Relaxed structures: P-3m1 Nd2O2S(0001) on Fd-3m Si(111)

7 cells of Nd2O2S(0001) on 7 of Si(111), with [4-510] along [2-31]; the film is strained by −3.0% and −3.0% in the plane and +2.9% along its normal. The learned potential PET-MAD placed the film on the substrate, for up to three pairs of terminations. DFT then relaxed up to 6 Å on each side of the interface, with the rest of the substrate held and the rest of the film rigid, and the same atoms of each slab alone.

The interface (7 H, 42 Nd, 42 O, 21 S and 112 Si atoms), relaxed in r2SCAN+rVV10:
224
Lattice="-1.9202 9.9774 0 -7.6806 -6.6516 0 0 0 60.48" pbc="T T F"
H -5.749 -3.32 7.257
H -7.669 0.006 7.257
H -3.829 0.006 7.257
H -9.589 3.332 7.257
H -5.749 3.332 7.257
H -1.909 3.332 7.257
H -3.829 6.657 7.257
Si -5.752 -3.322 8.751
Si -7.672 0.004 8.751
Si -3.832 0.004 8.751
Si -9.592 3.33 8.751
Si -5.752 3.33 8.751
Si -1.911 3.33 8.751
Si -3.832 6.655 8.751
Si -7.673 -2.215 9.507
Si -3.833 -2.215 9.507
Si -5.753 1.111 9.507
Si -1.913 1.111 9.507
Si -7.673 4.437 9.507
Si -3.833 4.437 9.507
Si -1.912 7.763 9.507
Si -7.671 -2.214 11.856
Si -3.831 -2.214 11.856
Si -5.751 1.112 11.856
Si -1.911 1.112 11.856
Si -7.671 4.438 11.856
Si -3.831 4.438 11.856
Si -1.911 7.764 11.856
Si -7.671 -4.431 12.635
Si -5.751 -1.106 12.635
Si -1.911 -1.106 12.635
Si -7.671 2.22 12.635
Si -3.831 2.22 12.635
Si -5.751 5.546 12.635
Si -1.91 5.546 12.635
Si -7.681 -4.434 14.982
Si -5.76 -1.109 14.982
Si -1.92 -1.109 14.982
Si -7.681 2.217 14.982
Si -3.84 2.217 14.982
Si -5.76 5.543 14.982
Si -1.92 5.543 14.982
Si -5.76 -3.326 15.766
Si -7.681 0 15.766
Si -3.84 0 15.766
Si 0 0 15.766
Si -5.76 3.326 15.766
Si -1.92 3.326 15.766
Si -3.84 6.652 15.766
Si -5.76 -3.326 18.118
Si -7.681 0 18.118
Si -3.84 0 18.118
Si 0 0 18.118
Si -5.76 3.326 18.118
Si -1.92 3.326 18.118
Si -3.84 6.652 18.118
Si -7.681 -2.217 18.902
Si -3.84 -2.217 18.902
Si -5.76 1.109 18.902
Si -1.92 1.109 18.902
Si -7.681 4.434 18.902
Si -3.84 4.434 18.902
Si -1.92 7.76 18.902
Si -7.681 -2.217 21.253
Si -3.84 -2.217 21.253
Si -5.76 1.109 21.253
Si -1.92 1.109 21.253
Si -7.681 4.434 21.253
Si -3.84 4.434 21.253
Si -1.92 7.76 21.253
Si -7.681 -4.434 22.037
Si -5.76 -1.109 22.037
Si -1.92 -1.109 22.037
Si -7.681 2.217 22.037
Si -3.84 2.217 22.037
Si -5.76 5.543 22.037
Si -1.92 5.543 22.037
Si -7.681 -4.434 24.389
Si -5.76 -1.109 24.389
Si -1.92 -1.109 24.389
Si -7.681 2.217 24.389
Si -3.84 2.217 24.389
Si -5.76 5.543 24.389
Si -1.92 5.543 24.389
Si -5.76 -3.326 25.173
Si -7.681 0 25.173
Si -3.84 0 25.173
Si 0 0 25.173
Si -5.76 3.326 25.173
Si -1.92 3.326 25.173
Si -3.84 6.652 25.173
Si -5.737 -3.316 27.529
Si -7.705 -0.017 27.542
Si -3.843 -0.003 27.514
Si -0.026 0.015 27.528
Si -5.764 3.295 27.529
Si -1.924 3.351 27.542
Si -3.816 6.64 27.541
Si -7.683 4.432 28.238
Si -7.661 -2.233 28.35
Si -3.793 -2.204 28.303
Si -5.773 1.055 28.305
Si -1.961 1.14 28.304
Si -3.866 4.421 28.345
Si -1.92 7.786 28.348
Si -7.681 4.43 30.548
Si -7.692 -2.325 30.727
Si -3.718 -2.224 30.666
Si -5.825 1 30.668
Si -1.981 1.212 30.667
Si -3.918 4.493 30.721
Si -1.825 7.8 30.724
Si -1.918 5.541 31.369
Si -7.669 -4.569 31.498
Si -5.687 -1.286 31.471
Si -1.808 -0.964 31.471
Si -4.026 2.238 31.471
Si -7.574 2.289 31.502
Si -5.875 5.588 31.489
O -5.472 -1.516 33.174
O -1.721 -0.659 33.174
O -4.339 2.167 33.172
O -8.228 0.567 33.91
O -1.166 3.503 33.911
O -4.074 5.898 33.91
O -7.687 4.436 34.077
Nd -6.64 -3.51 34.2
Nd -3.171 -2.2 34.21
Nd -6.091 0.512 34.202
Nd -2.281 1.68 34.208
Nd -9.012 2.662 34.198
Nd -5.492 4.168 34.197
Nd -1.929 5.539 34.454
S -3.85 -0.002 36.063
S -4.42 -3.765 36.218
S -7.306 -1.414 36.224
S -0.303 1.383 36.218
S -6.82 2.373 36.216
S -3.343 3.697 36.225
S -2.817 7.687 36.224
Nd -8.237 0.631 38.144
Nd -1.106 3.48 38.145
Nd -4.124 5.857 38.145
Nd -5.22 -1.744 38.161
Nd -1.656 -0.319 38.161
Nd -4.672 2.054 38.161
Nd -7.689 4.431 38.152
O -6.592 -3.487 38.812
O -3.026 -2.062 38.812
O -6.043 0.314 38.812
O -2.477 1.739 38.812
O -9.06 2.689 38.812
O -5.495 4.115 38.812
O -1.929 5.54 38.812
O -5.222 -1.745 40.577
O -1.656 -0.32 40.577
O -8.239 0.631 40.577
O -4.673 2.056 40.577
O -1.107 3.481 40.577
O -7.691 4.431 40.577
O -4.125 5.857 40.577
Nd -6.593 -3.487 41.237
Nd -3.027 -2.061 41.237
Nd -6.045 0.314 41.237
Nd -2.478 1.739 41.237
Nd -9.062 2.69 41.237
Nd -5.496 4.115 41.237
Nd -1.93 5.54 41.237
S -4.398 -3.804 43.197
S -7.415 -1.428 43.197
S -3.849 -0.003 43.197
S -0.283 1.423 43.197
S -6.867 2.373 43.197
S -3.301 3.798 43.197
S -2.752 7.599 43.197
Nd -5.22 -1.745 45.158
Nd -1.654 -0.32 45.158
Nd -8.238 0.63 45.158
Nd -4.672 2.056 45.158
Nd -1.106 3.481 45.158
Nd -7.689 4.431 45.158
Nd -4.123 5.857 45.158
O -6.592 -3.487 45.818
O -3.026 -2.062 45.818
O -6.043 0.314 45.818
O -2.477 1.739 45.818
O -9.06 2.689 45.818
O -5.495 4.115 45.818
O -1.929 5.54 45.818
O -5.222 -1.745 47.583
O -1.656 -0.32 47.583
O -8.239 0.631 47.583
O -4.673 2.056 47.583
O -1.107 3.481 47.583
O -7.691 4.431 47.583
O -4.125 5.857 47.583
Nd -6.594 -3.491 48.299
Nd -3.028 -2.066 48.299
Nd -6.045 0.309 48.299
Nd -2.479 1.735 48.299
Nd -9.062 2.685 48.299
Nd -5.497 4.11 48.299
Nd -1.93 5.536 48.299
S -4.4 -3.806 50.312
S -7.418 -1.43 50.312
S -3.852 -0.005 50.312
S -0.285 1.421 50.312
S -6.869 2.371 50.312
S -3.303 3.796 50.312
S -2.754 7.597 50.312
Nd -5.221 -1.75 52.336
Nd -1.655 -0.325 52.336
Nd -8.239 0.625 52.336
Nd -4.673 2.051 52.336
Nd -1.106 3.476 52.336
Nd -7.69 4.426 52.336
Nd -4.124 5.852 52.336
O -6.591 -3.492 53
O -3.025 -2.067 53
O -6.042 0.309 53
O -2.476 1.734 53
O -9.06 2.684 53
O -5.494 4.109 53
O -1.928 5.535 53

The strained slab of P-3m1 Nd2O2S(0001) alone (42 Nd, 42 O and 21 S atoms), relaxed in r2SCAN+rVV10:
105
Lattice="-1.9202 9.9774 0 -7.6806 -6.6516 0 0 0 33.6" pbc="T T F"
O -5.222 -1.745 7.194
O -1.656 -0.319 7.194
O -8.24 0.631 7.194
O -4.674 2.056 7.194
O -1.108 3.482 7.194
O -7.691 4.432 7.194
O -4.125 5.857 7.194
Nd -6.594 -3.487 7.846
Nd -3.028 -2.061 7.846
Nd -6.045 0.314 7.846
Nd -2.479 1.739 7.846
Nd -9.063 2.69 7.846
Nd -5.497 4.115 7.846
Nd -1.931 5.54 7.846
S -4.399 -3.803 9.802
S -7.416 -1.428 9.802
S -3.85 -0.002 9.802
S -0.284 1.423 9.802
S -6.868 2.373 9.802
S -3.302 3.799 9.802
S -2.753 7.599 9.802
Nd -5.222 -1.745 11.755
Nd -1.656 -0.319 11.756
Nd -8.239 0.631 11.756
Nd -4.673 2.056 11.756
Nd -1.107 3.482 11.756
Nd -7.691 4.432 11.756
Nd -4.125 5.857 11.756
O -6.593 -3.487 12.415
O -3.027 -2.061 12.415
O -6.044 0.314 12.415
O -2.478 1.74 12.415
O -9.062 2.69 12.415
O -5.496 4.115 12.415
O -1.93 5.54 12.415
O -5.223 -1.745 14.179
O -1.657 -0.319 14.179
O -8.241 0.631 14.179
O -4.675 2.056 14.179
O -1.109 3.482 14.179
O -7.692 4.432 14.179
O -4.126 5.857 14.179
Nd -6.594 -3.486 14.84
Nd -3.029 -2.061 14.84
Nd -6.046 0.315 14.84
Nd -2.48 1.74 14.84
Nd -9.063 2.69 14.84
Nd -5.497 4.115 14.84
Nd -1.931 5.541 14.84
S -4.399 -3.803 16.8
S -7.417 -1.427 16.8
S -3.851 -0.002 16.8
S -0.285 1.423 16.8
S -6.868 2.374 16.8
S -3.302 3.799 16.8
S -2.753 7.6 16.8
Nd -5.222 -1.745 18.761
Nd -1.656 -0.319 18.761
Nd -8.239 0.631 18.761
Nd -4.673 2.056 18.761
Nd -1.107 3.482 18.761
Nd -7.69 4.432 18.761
Nd -4.124 5.857 18.761
O -6.593 -3.487 19.421
O -3.027 -2.061 19.421
O -6.044 0.314 19.421
O -2.478 1.74 19.421
O -9.062 2.69 19.421
O -5.496 4.115 19.421
O -1.93 5.54 19.421
O -5.223 -1.745 21.186
O -1.657 -0.319 21.186
O -8.241 0.631 21.186
O -4.675 2.056 21.186
O -1.109 3.482 21.186
O -7.692 4.432 21.186
O -4.126 5.857 21.186
Nd -6.595 -3.491 21.901
Nd -3.029 -2.066 21.901
Nd -6.046 0.31 21.901
Nd -2.48 1.735 21.901
Nd -9.064 2.686 21.901
Nd -5.498 4.111 21.901
Nd -1.932 5.536 21.901
S -4.401 -3.805 23.915
S -7.419 -1.43 23.915
S -3.853 -0.004 23.915
S -0.287 1.421 23.915
S -6.87 2.371 23.915
S -3.304 3.797 23.915
S -2.756 7.598 23.915
Nd -5.222 -1.75 25.939
Nd -1.656 -0.325 25.939
Nd -8.24 0.626 25.939
Nd -4.674 2.051 25.939
Nd -1.108 3.476 25.939
Nd -7.691 4.427 25.939
Nd -4.125 5.852 25.939
O -6.592 -3.492 26.602
O -3.026 -2.067 26.602
O -6.044 0.309 26.602
O -2.478 1.734 26.602
O -9.061 2.685 26.602
O -5.495 4.11 26.602
O -1.929 5.535 26.602
